Relaxed structures: Pnma Sr2Ge(010) on Pnma SnSe(100)

1 cell of Sr2Ge(010) on 4 of SnSe(100), with [100] along [010]; the film is strained by +1.4% and −3.7% in the plane and +1.2% along its normal. The learned potential PET-MAD placed the film on the substrate, for up to three pairs of terminations. DFT then relaxed up to 6 Å on each side of the interface, with the rest of the substrate held and the rest of the film rigid, and the same atoms of each slab alone.

The interface (18 Ge, 32 Se, 32 Sn and 36 Sr atoms), relaxed in r2SCAN+rVV10:
118
Lattice="8.2244 0 0 0 9.2161 0 0 0 57.6" pbc="T T F"
Sn 3.068 4.126 6.682
Sn 7.18 4.126 6.682
Sn 3.068 8.734 6.682
Sn 7.18 8.734 6.682
Se 1.012 2.27 6.987
Se 5.124 2.27 6.987
Se 1.012 6.878 6.987
Se 5.124 6.878 6.987
Se 3.067 4.575 9.384
Se 7.179 4.575 9.384
Se 3.067 9.184 9.384
Se 7.179 9.184 9.384
Sn 1.01 1.81 9.687
Sn 5.122 1.81 9.687
Sn 1.01 6.418 9.687
Sn 5.122 6.418 9.687
Sn 3.084 2.869 12.446
Sn 7.196 2.869 12.446
Sn 3.084 7.477 12.446
Sn 7.196 7.477 12.446
Se 1.028 0.089 12.782
Se 5.14 0.089 12.782
Se 1.028 4.697 12.782
Se 5.14 4.697 12.782
Se 3.084 2.393 15.171
Se 7.196 2.393 15.171
Se 3.084 7.001 15.171
Se 7.196 7.001 15.171
Sn 1.028 0.565 15.507
Sn 5.14 0.565 15.507
Sn 1.028 5.173 15.507
Sn 5.14 5.173 15.507
Sn 3.084 4.043 18.189
Sn 7.196 4.043 18.189
Sn 3.084 8.651 18.189
Sn 7.196 8.651 18.189
Se 1.028 2.216 18.525
Se 5.14 2.216 18.525
Se 1.028 6.824 18.525
Se 5.14 6.824 18.525
Se 3.084 4.519 20.914
Se 7.196 4.519 20.914
Se 3.084 9.128 20.914
Se 7.196 9.128 20.914
Sn 1.028 1.739 21.25
Sn 5.14 1.739 21.25
Sn 1.028 6.347 21.25
Sn 5.14 6.347 21.25
Sn 7.213 3.122 23.723
Sn 3.111 3.147 23.798
Sn 3.098 7.44 23.873
Se 1.055 4.84 24.22
Se 5.152 4.865 24.202
Sn 7.227 7.358 24.175
Se 1.031 0.078 24.318
Se 5.175 0.066 24.342
Se 7.162 2.355 26.513
Se 3.065 7.252 26.646
Sn 0.776 0.397 26.93
Se 3.122 2.316 26.949
Sn 4.831 0.11 26.962
Se 7.266 7.17 27.011
Sn 0.875 3.946 27.52
Sn 5.017 5.612 27.491
Sr 5.681 3.075 29.242
Sr 1.569 6.487 29.284
Sr 2.429 1.12 29.805
Sr 6.547 8.465 29.763
Ge 0.463 3.508 30.113
Ge 4.597 6.07 30.106
Ge 4.75 1.669 32.133
Ge 0.645 7.922 32.125
Sr 2.828 4.257 32.213
Sr 6.934 5.33 32.208
Sr 3.813 7.921 32.34
Sr 7.905 1.662 32.35
Sr 2.388 0.845 34.877
Sr 5.401 3.218 34.876
Ge 0.419 3.388 34.874
Ge 4.529 6.203 34.879
Sr 1.29 6.373 34.877
Sr 6.497 8.744 34.875
Ge 4.668 1.596 37.478
Sr 7.91 1.764 37.477
Sr 2.699 4.133 37.478
Sr 6.813 5.457 37.479
Sr 3.799 7.826 37.481
Ge 0.558 7.995 37.479
Sr 2.388 0.845 40.082
Sr 5.401 3.218 40.081
Ge 0.419 3.388 40.079
Ge 4.529 6.203 40.084
Sr 1.29 6.373 40.082
Sr 6.497 8.744 40.08
Ge 4.668 1.596 42.683
Sr 7.91 1.764 42.681
Sr 2.699 4.133 42.683
Sr 6.813 5.457 42.684
Sr 3.799 7.826 42.685
Ge 0.558 7.995 42.684
Sr 2.388 0.845 45.286
Sr 5.401 3.218 45.285
Ge 0.419 3.388 45.284
Ge 4.529 6.203 45.288
Sr 1.29 6.373 45.286
Sr 6.497 8.744 45.285
Sr 7.876 1.756 47.814
Sr 3.768 7.831 47.817
Ge 4.711 1.645 48.048
Sr 2.726 4.145 47.961
Sr 6.84 5.439 47.963
Ge 0.599 7.941 48.053
Sr 2.356 0.807 50.2
Sr 6.469 8.778 50.204
Ge 0.431 3.211 50.337
Ge 4.545 6.373 50.339
Sr 5.627 3.618 50.936
Sr 1.519 5.967 50.931

The strained slab of Pnma Sr2Ge(010) alone (18 Ge and 36 Sr atoms), relaxed in r2SCAN+rVV10:
54
Lattice="8.2244 0 0 0 9.2161 0 0 0 35.84" pbc="T T F"
Sr 5.648 3.641 7.062
Sr 1.534 5.984 7.07
Ge 0.447 3.23 7.668
Ge 4.555 6.384 7.673
Sr 2.366 0.823 7.807
Sr 6.475 8.792 7.804
Ge 4.723 1.656 9.964
Sr 2.748 4.16 10.038
Sr 6.86 5.459 10.048
Ge 0.61 7.961 9.955
Sr 7.889 1.777 10.188
Sr 3.779 7.843 10.193
Sr 2.399 0.862 12.719
Sr 5.412 3.234 12.718
Ge 0.43 3.404 12.716
Ge 4.54 6.219 12.721
Sr 1.301 6.39 12.719
Sr 6.508 8.761 12.717
Ge 4.678 1.613 15.32
Sr 7.921 1.781 15.319
Sr 2.709 4.15 15.32
Sr 6.824 5.474 15.321
Sr 3.809 7.842 15.322
Ge 0.569 8.011 15.321
Sr 2.399 0.862 17.924
Sr 5.412 3.234 17.922
Ge 0.43 3.404 17.921
Ge 4.54 6.219 17.925
Sr 1.301 6.39 17.924
Sr 6.508 8.761 17.922
Ge 4.678 1.613 20.525
Sr 7.921 1.781 20.523
Sr 2.709 4.15 20.524
Sr 6.824 5.474 20.526
Sr 3.809 7.842 20.527
Ge 0.569 8.011 20.526
Sr 2.399 0.862 23.128
Sr 5.412 3.234 23.127
Ge 0.43 3.404 23.126
Ge 4.54 6.219 23.13
Sr 1.301 6.39 23.128
Sr 6.508 8.761 23.126
Sr 7.886 1.773 25.656
Sr 3.779 7.847 25.659
Sr 2.737 4.161 25.803
Sr 6.851 5.456 25.805
Ge 4.721 1.661 25.89
Ge 0.61 7.957 25.895
Sr 2.366 0.824 28.042
Sr 6.48 8.795 28.046
Ge 0.442 3.227 28.179
Ge 4.556 6.39 28.181
Sr 5.637 3.635 28.778
Sr 1.53 5.984 28.773
